Relaxed surfaces of LiK3Ge2Si2 (Pnma)

Miller indices refer to the conventional cell with roughly a = 7.7 Å, b = 9.8 Å, c = 12.3 Å. A slab's termination, or an adsorbate's site, needn't be the most stable one. Unless it was free, the lattice is the bulk crystal's, which may come from another functional.

A (001) slab (8 Ge, 12 K, 4 Li and 8 Si atoms), relaxed in r2SCAN:
32
Lattice="7.6855 0 0 0 9.7994 0 0 0 26.462" pbc="T T F"
K 1.344 0.437 7.865
K 1.344 4.463 7.865
Ge 3.898 2.45 8.869
Ge 2.71 7.35 8.91
K 6.39 7.35 9.058
Si 6.021 1.259 9.316
Si 6.021 3.641 9.316
Li 3.854 0.031 10.153
Li 3.854 4.869 10.153
Si 1.633 6.164 10.833
Si 1.633 8.535 10.833
K 1.134 2.45 11.308
Ge 4.959 2.45 11.277
Ge 3.776 7.35 11.278
K 6.457 5.376 12.497
K 6.457 9.323 12.497
K 2.614 5.376 13.965
K 2.614 9.323 13.965
Ge 1.117 2.45 15.185
K 4.976 2.45 15.154
Ge 7.619 7.35 15.184
Si 5.476 6.164 15.629
Si 5.476 8.535 15.629
Li 0.011 0.031 16.309
Li 0.011 4.869 16.309
Si 2.178 1.259 17.146
Si 2.178 3.641 17.146
K 2.548 7.35 17.404
Ge 0.056 2.45 17.593
Ge 6.553 7.35 17.552
K 5.186 0.437 18.597
K 5.186 4.463 18.597

A (101) slab (16 Ge, 24 K, 8 Li and 16 Si atoms), relaxed in r2SCAN:
64
Lattice="9.7994 0 0 0 14.5074 0 0 0 28.0842" pbc="T T F"
K 2.45 7.417 8.227
K 5.271 4.048 8.337
K 9.428 4.048 8.337
Si 6.18 7.341 8.608
Si 8.519 7.341 8.608
Si 6.164 0.955 9.339
Si 8.535 0.955 9.339
K 5.171 10.656 9.285
K 9.528 10.656 9.285
Ge 7.35 13.3 9.288
K 2.45 1.262 9.382
Ge 7.35 5.765 10.209
Ge 2.45 12.571 10.197
Ge 2.45 4.776 10.746
Ge 7.35 8.272 10.66
Li 4.955 6.738 10.821
Li 9.744 6.738 10.821
Li 0.002 13.73 10.835
Li 4.898 13.73 10.835
Ge 2.45 7.315 11.428
Ge 7.35 0.248 11.458
K 5.485 3.018 11.932
K 9.214 3.018 11.932
Si 1.263 11.886 12.261
Si 3.637 11.886 12.261
Ge 2.45 14.09 12.342
K 7.35 11.327 12.579
Si 1.268 5.627 12.797
Si 3.632 5.627 12.797
K 7.35 6.06 13.741
K 0.458 8.967 13.697
K 4.442 8.967 13.697
K 2.45 2.598 14.343
K 5.357 14.198 14.387
K 9.342 14.198 14.387
Si 6.168 3.03 15.287
Si 8.531 3.03 15.287
K 2.45 11.838 15.505
Ge 7.35 9.075 15.742
Si 6.163 11.279 15.823
Si 8.536 11.279 15.823
K 0.585 5.639 16.152
K 4.315 5.639 16.152
Ge 2.45 8.409 16.626
Ge 7.35 1.343 16.656
Li 4.901 9.435 17.249
Li 9.798 9.435 17.249
Li 0.055 1.92 17.263
Li 4.845 1.92 17.263
Ge 7.35 3.882 17.339
Ge 2.45 0.386 17.424
Ge 2.45 2.892 17.875
Ge 7.35 10.594 17.887
K 7.35 7.396 18.702
Si 1.264 7.703 18.745
Si 3.635 7.703 18.745
Ge 2.45 9.865 18.796
K 0.272 12.509 18.8
K 4.628 12.509 18.8
Si 1.28 1.316 19.477
Si 3.62 1.316 19.477
K 0.371 4.61 19.747
K 4.529 4.61 19.747
K 7.35 1.24 19.857

A (010) slab (16 Ge, 24 K, 8 Li and 16 Si atoms), relaxed in r2SCAN:
64
Lattice="7.6855 0 0 0 12.3044 0 0 0 35.1587" pbc="T T F"
Li 4.346 5.492 7.933
K 1.231 8.805 8.439
K 4.983 10.082 8.564
Si 6.211 6.771 8.957
Si 2.105 11.983 8.982
Ge 3.89 7.143 9.945
K 4.927 1.358 10.229
K 1.122 4.756 10.207
Ge 0.006 11.371 10.165
Ge 5.134 4.861 10.25
Ge 1.112 1.366 10.459
Si 5.982 6.932 11.293
Si 2.203 11.596 11.376
K 1.188 8.546 12.128
K 5.046 10.008 12.239
Li 3.863 6.135 12.557
Li 0.059 0.005 12.694
K 6.579 3.7 13.17
K 2.676 2.276 13.347
Si 1.682 5.545 13.801
Si 5.557 0.582 14.05
Ge 3.814 5.036 15.008
Ge 2.799 7.42 15.033
K 6.508 7.339 15.09
K 2.704 11.076 15.124
Ge 0.005 1.045 15.236
Ge 6.668 10.971 15.227
Si 1.652 5.492 16.163
Si 5.532 0.563 16.414
K 6.489 3.76 16.993
K 2.699 2.372 17.177
Li 3.81 6.141 17.472
Li 0.033 12.293 17.687
K 1.144 8.525 17.982
K 5.039 9.912 18.166
Si 5.996 6.716 18.745
Si 2.191 11.644 18.996
Ge 4.86 4.819 19.932
Ge 3.838 7.197 19.923
K 1.139 4.924 20.035
K 5.02 1.187 20.068
Ge 1.044 1.268 20.126
Ge 0.029 11.188 20.151
Si 5.971 6.734 21.109
Si 2.161 11.697 21.357
K 1.167 8.429 21.812
K 4.949 9.852 21.989
Li 3.784 6.157 22.465
Li 7.665 12.287 22.602
K 6.482 3.856 22.919
K 2.655 2.393 23.031
Si 1.64 5.444 23.783
Si 5.546 0.779 23.865
Ge 2.73 7.518 24.7
K 6.602 7.51 24.93
Ge 6.394 11.013 24.908
Ge 3.837 5.219 24.993
K 2.721 10.908 24.952
Ge 7.638 0.991 25.214
Si 5.317 0.619 26.202
Si 1.738 5.831 26.177
K 6.545 3.93 26.595
K 2.612 2.653 26.72
Li 7.182 11.644 27.226

A (013) slab (24 Ge, 36 K, 12 Li and 24 Si atoms), relaxed in r2SCAN with the first 52 atoms held:
96
Lattice="7.6855 0 0 0 31.8692 0 0 0 31.1911" pbc="T T F"
Ge 6.632 1.529 12.061
Si 2.182 5.225 12.863
Si 1.661 21.159 12.863
K 2.662 13.767 13.204
K 1.181 29.701 13.204
Si 5.504 10.214 13.632
Ge 7.65 11.49 13.642
Si 6.025 26.149 13.632
Ge 3.878 27.425 13.642
Li 0 8.809 13.704
Li 3.843 24.743 13.704
Ge 0.035 6.127 13.765
Si 2.182 7.403 13.775
Ge 3.807 22.062 13.765
Si 1.661 23.338 13.775
K 5.024 3.851 14.203
K 6.504 19.785 14.203
Si 5.504 12.393 14.544
Si 6.025 28.327 14.544
Ge 2.789 0.154 15.347
Ge 1.053 16.088 15.347
K 6.52 0.118 15.433
K 5.009 16.052 15.433
K 1.181 3.309 15.497
K 2.662 19.244 15.497
Li 0 13.328 15.596
Li 3.843 29.263 15.596
K 5.024 7.413 15.694
K 6.504 23.348 15.694
K 2.677 10.605 15.758
Ge 6.632 10.569 15.844
K 1.166 26.539 15.758
Ge 4.896 26.503 15.844
Si 2.182 14.264 16.647
Si 1.661 30.199 16.647
K 1.181 6.871 16.988
K 2.662 22.806 16.988
Si 6.025 3.319 17.416
Ge 3.878 4.595 17.426
Si 5.504 19.254 17.416
Ge 7.65 20.53 17.426
Li 3.843 1.914 17.487
Ge 0.035 15.167 17.549
Li 0 17.848 17.487
Ge 3.807 31.101 17.549
Si 1.661 0.508 17.559
Si 2.182 16.443 17.559
K 5.024 12.89 17.987
K 6.504 28.825 17.987
Si 6.025 5.498 18.328
Si 5.504 21.432 18.328
Ge 2.789 9.193 19.13
Li 0.803 27.483 7.633
Ge 1.459 29.923 7.718
K 5.166 30.033 7.969
K 2.509 1.177 8.056
Si 2.567 28.189 9.225
K 2.488 4.742 9.578
Si 5.502 1.158 9.806
Ge 7.6 2.478 9.792
Ge 0.183 28.847 9.768
Li 7.672 31.671 10.043
Si 2.165 30.336 10.056
K 4.624 25.945 10.525
Si 5.475 3.35 10.699
Ge 1.068 7.048 11.566
Ge 2.758 22.992 11.555
Li 7.651 4.243 11.839
K 5.109 6.998 11.767
K 2.517 10.103 11.827
K 6.63 22.774 11.813
K 1.174 26.166 11.805
K 5.072 30.029 11.808
K 2.723 1.534 12.049
K 6.565 9.189 19.143
K 6.359 0.62 19.364
K 1.266 3.725 19.424
Li 3.808 6.48 19.352
K 1.229 12.563 19.383
K 5.016 16.425 19.386
K 2.787 19.817 19.378
Ge 4.911 3.674 19.625
Ge 6.601 19.599 19.636
Si 1.633 7.373 20.492
K 0.781 16.647 20.666
Li 3.829 10.921 21.148
Si 6.007 12.256 21.135
Ge 3.757 8.244 21.399
Si 1.659 9.564 21.385
Ge 4.026 13.745 21.424
K 6.331 5.981 21.613
Si 6.41 14.402 21.966
K 6.352 9.545 23.135
K 1.323 12.558 23.222
Ge 5.301 12.669 23.473
Li 4.646 15.108 23.558
